Relaxed surfaces of LaMg8Al4 (I4/mmm)

Miller indices refer to the conventional cell with roughly a = 9.8 Å, c = 5.8 Å. A slab's termination, or an adsorbate's site, needn't be the most stable one. Unless it was free, the lattice is the bulk crystal's, which may come from another functional.

A (321) slab (40 Al, 10 La and 80 Mg atoms), relaxed in r2SCAN with the first 38 atoms held:
130
Lattice="15.1236 0 0 -2.1876 14.9805 0 0 0 28.0274" pbc="T T F"
Al 11.874 4.725 11.841
Al 10.78 12.215 11.841
Mg 6.606 0.825 12.265
Mg 5.512 8.316 12.265
Mg 1.609 5.148 12.775
Mg 9.171 5.148 12.775
Mg 0.515 12.639 12.775
Mg 8.077 12.639 12.775
Mg 12.829 1.981 13.285
Mg 11.736 9.471 13.285
Al 6.468 5.572 13.709
Al 5.374 13.062 13.709
Al 0.806 2.569 13.804
Al -0.287 10.059 13.804
Mg 9.718 0.438 13.868
Mg 8.624 7.929 13.868
La 4.312 2.806 14.014
Mg 3.765 6.551 14.014
Mg 11.327 6.551 14.014
La 3.218 10.297 14.014
Mg 2.671 14.042 14.014
Mg 10.233 14.042 14.014
Al 7.818 3.044 14.224
Mg 14.03 5.174 14.16
Al 6.724 10.534 14.224
Mg 12.936 12.664 14.16
Al 2.156 0.041 14.318
Al 1.062 7.531 14.318
Mg 10.918 3.632 14.742
Mg 9.824 11.122 14.742
Mg 7.015 0.464 15.252
Mg 14.577 0.464 15.252
Mg 5.921 7.955 15.252
Mg 13.483 7.955 15.252
Mg 2.018 4.787 15.763
Mg 0.924 12.278 15.763
Al 11.874 0.888 16.187
Al 10.78 8.378 16.187
Mg 5.843 14.332 7.795
Mg -2.043 14.896 8.159
Mg 3.418 4.157 8.462
Mg 2.145 11.47 8.469
Mg 10.272 0.837 8.833
Mg 0.31 2.943 8.786
Mg 9.107 8.284 8.815
Mg -0.957 10.202 8.83
Mg 2.662 1.075 8.9
Al 6.296 4.532 8.934
Mg 1.438 8.443 8.901
Al 11.793 7.255 8.996
Al 5.042 11.958 8.962
Mg 4.525 7.093 9.109
Al 10.557 14.554 9.125
La 8.481 12.121 9.213
Mg 3.184 14.556 9.172
La 9.756 4.662 9.266
Al 7.609 1.831 9.396
Al 13.243 5.053 9.397
Al 12.13 12.459 9.387
Al 6.512 9.369 9.475
Mg 1.219 5.64 9.815
Mg 0.089 13.137 9.76
Mg 12.526 2.33 9.967
Mg 11.323 9.833 10.052
Mg 3.748 9.754 10.245
Mg 4.881 2.337 10.255
Mg 7.382 6.645 10.727
Mg 6.302 14.149 10.819
Al 2.194 2.807 11.229
Al 1.057 10.246 11.253
Mg 4.36 5.167 11.387
Al 10.373 7.329 11.375
Mg 3.204 12.595 11.372
Al 9.299 14.825 11.427
Mg 7.047 3.721 11.544
Mg 14.567 3.742 11.537
Mg 13.467 11.22 11.548
La 0.034 0.102 11.615
Mg 9.782 2.319 11.61
La 14.005 7.567 11.563
Mg 8.641 9.808 11.626
Mg 5.901 11.211 11.569
Al 3.486 0.258 11.671
Al 2.357 7.733 11.7
Al 4.079 12.86 16.327
Mg 13.965 3.293 16.417
Al 5.138 5.354 16.356
La 8.59 5.511 16.412
Mg 12.919 10.785 16.402
Mg 1.577 1.892 16.483
Mg 9.181 1.871 16.49
Mg 0.535 9.382 16.458
Mg 8.093 9.373 16.48
La 7.555 13.026 16.464
Mg 4.264 0.446 16.64
Al 12.261 5.768 16.601
Mg 3.232 7.998 16.656
Al 11.187 13.264 16.653
Al 6.43 2.805 16.798
Al 5.38 10.347 16.775
Mg 0.135 6.444 17.209
Mg -0.946 13.948 17.301
Mg 3.743 3.276 17.772
Mg 2.688 10.839 17.782
Mg 10.237 10.76 17.975
Mg 11.222 3.283 18.06
Mg 5.217 14.953 18.213
Mg 6.348 7.456 18.267
Al 10.504 0.56 18.63
Al 1.015 3.782 18.631
Al 9.43 8.134 18.641
Al -0.076 11.224 18.553
La 13.992 0.95 18.762
La 13.079 8.472 18.814
Mg 3.252 6.037 18.855
Al 11.003 6.039 18.903
Mg 1.911 13.5 18.919
Al 9.767 13.338 19.031
Al 2.328 1.081 19.094
Mg 5.962 4.537 19.127
Al 1.395 8.635 19.066
Mg 4.998 12.15 19.127
Mg 8.314 2.669 19.241
Mg 13.476 4.775 19.195
Mg 7.393 10.391 19.198
Mg 12.453 12.309 19.213
Mg 5.206 1.455 19.566
Mg 4.291 9.123 19.558
Mg 8.48 5.697 19.868
Mg 0.594 6.261 20.232

A (210) slab (40 Al, 10 La and 80 Mg atoms), relaxed in r2SCAN:
130
Lattice="11.4204 0 0 0 22.1695 0 0 0 26.7247" pbc="T T F"
La 11.404 0.059 8.08
Al 2.668 2.101 8.694
Al 8.739 2.163 8.687
Mg 2.855 5.151 8.696
Mg 8.583 5.177 8.684
Mg 2.858 12.212 8.683
Mg 8.568 12.184 8.676
Al 0.009 16.193 8.708
Al 5.699 16.2 8.666
Mg 4.256 18.622 8.744
Mg 7.154 18.616 8.746
Mg 1.401 18.692 8.719
Mg 10.011 18.683 8.717
Mg 1.427 7.911 8.867
Mg 4.289 7.905 8.874
Mg 7.134 7.917 8.861
Mg 10.001 7.932 8.856
Mg 5.687 3.114 9.088
Mg 0.026 10.587 9.146
Mg 5.695 10.579 9.135
Al 0.018 13.574 9.146
Al 5.695 13.579 9.159
Mg 0.004 3.231 9.266
Al 2.737 21.123 9.663
Al 8.671 21.108 9.678
La 8.55 15.481 10.139
La 2.87 15.466 10.183
Mg 5.696 5.731 10.621
Al 2.856 9.806 10.573
Al 8.566 9.798 10.577
Mg 5.706 20.633 10.566
Mg 0.012 5.807 10.674
Mg 4.259 1.152 10.946
Mg 7.151 1.16 10.928
Mg 11.414 20.544 10.882
Al 5.697 17.491 11.033
Mg 1.408 1.146 11.068
Mg 9.997 1.154 11.059
Al 0.009 17.468 11.067
Mg 2.818 3.811 11.291
Mg 8.603 3.816 11.273
Al 2.859 7.124 11.344
Al 8.567 7.11 11.314
Mg 1.428 12.192 11.314
Mg 4.287 12.174 11.31
Mg 7.127 12.174 11.281
Mg 10.008 12.187 11.285
Mg 2.835 18.624 11.513
Mg 8.584 18.628 11.512
Al 11.41 14.646 11.82
Al 5.718 14.61 11.877
La 0.019 8.881 12.318
La 5.695 8.872 12.311
Al 5.701 3.149 12.531
Al 0.002 3.162 12.656
Mg 2.877 21.28 12.746
Mg 8.53 21.288 12.737
Mg 8.554 13.982 13.226
Mg 7.134 5.528 13.327
Al 8.574 10.679 13.276
Mg 7.131 16.661 13.349
Al 5.713 0.401 13.362
Al 11.412 0.406 13.449
Mg 4.283 5.542 13.362
Mg 9.993 5.542 13.362
Mg 1.431 5.557 13.398
Al 2.852 10.684 13.363
Mg 2.87 13.901 13.366
Mg 1.434 16.593 13.376
Mg 4.283 16.627 13.362
Mg 9.993 16.627 13.362
Mg 5.696 19.354 13.359
Mg 0.012 19.273 13.499
Mg 0.036 11.966 13.988
Mg 5.688 11.974 13.979
Al 8.563 7.923 14.069
Al 2.864 7.936 14.194
La 2.87 2.213 14.414
La 8.546 2.204 14.407
Al 2.847 18.644 14.848
Al 8.576 18.608 14.905
Mg 5.731 14.63 15.211
Mg 11.402 14.626 15.212
Al 5.707 3.961 15.381
Al 11.419 3.974 15.411
Mg 5.747 7.273 15.434
Mg 1.438 21.08 15.444
Mg 4.279 21.08 15.415
Mg 7.137 21.062 15.411
Mg 9.978 21.067 15.44
Mg 11.383 7.268 15.451
Mg 7.157 9.938 15.656
Mg 9.988 9.931 15.666
Al 2.869 15.763 15.692
Al 8.556 15.786 15.657
Mg 1.415 9.925 15.797
Mg 4.306 9.932 15.778
Mg 8.572 12.711 15.843
Al -0.001 1.287 16.148
Mg 8.553 5.278 16.051
Mg 2.869 5.354 16.104
Al 5.709 1.279 16.152
Mg 2.86 12.622 16.159
La 5.696 17.788 16.542
La 0.015 17.773 16.586
Al 11.315 12.147 17.046
Al 5.828 12.131 17.062
Mg 8.562 7.854 17.458
Mg 2.871 0.505 17.589
Mg 8.539 0.498 17.579
Mg 2.878 7.971 17.637
Al 2.871 19.675 17.566
Al 8.547 19.68 17.578
Mg 1.431 3.168 17.864
Mg 4.277 3.18 17.851
Mg 7.139 3.174 17.858
Mg 9.985 3.153 17.868
Mg 5.71 5.934 18.029
Mg 11.403 5.908 18.04
Al 11.246 8.921 18.038
Al 5.897 8.984 18.03
Mg 1.411 14.638 17.979
Mg 4.309 14.632 17.98
Mg 7.165 14.563 18.006
Mg 9.974 14.571 18.007
Al 8.556 17.062 18.017
Mg 5.707 21.042 18.041
Mg 11.418 21.07 18.048
Al 2.866 17.055 18.059
La 8.582 11.025 18.645
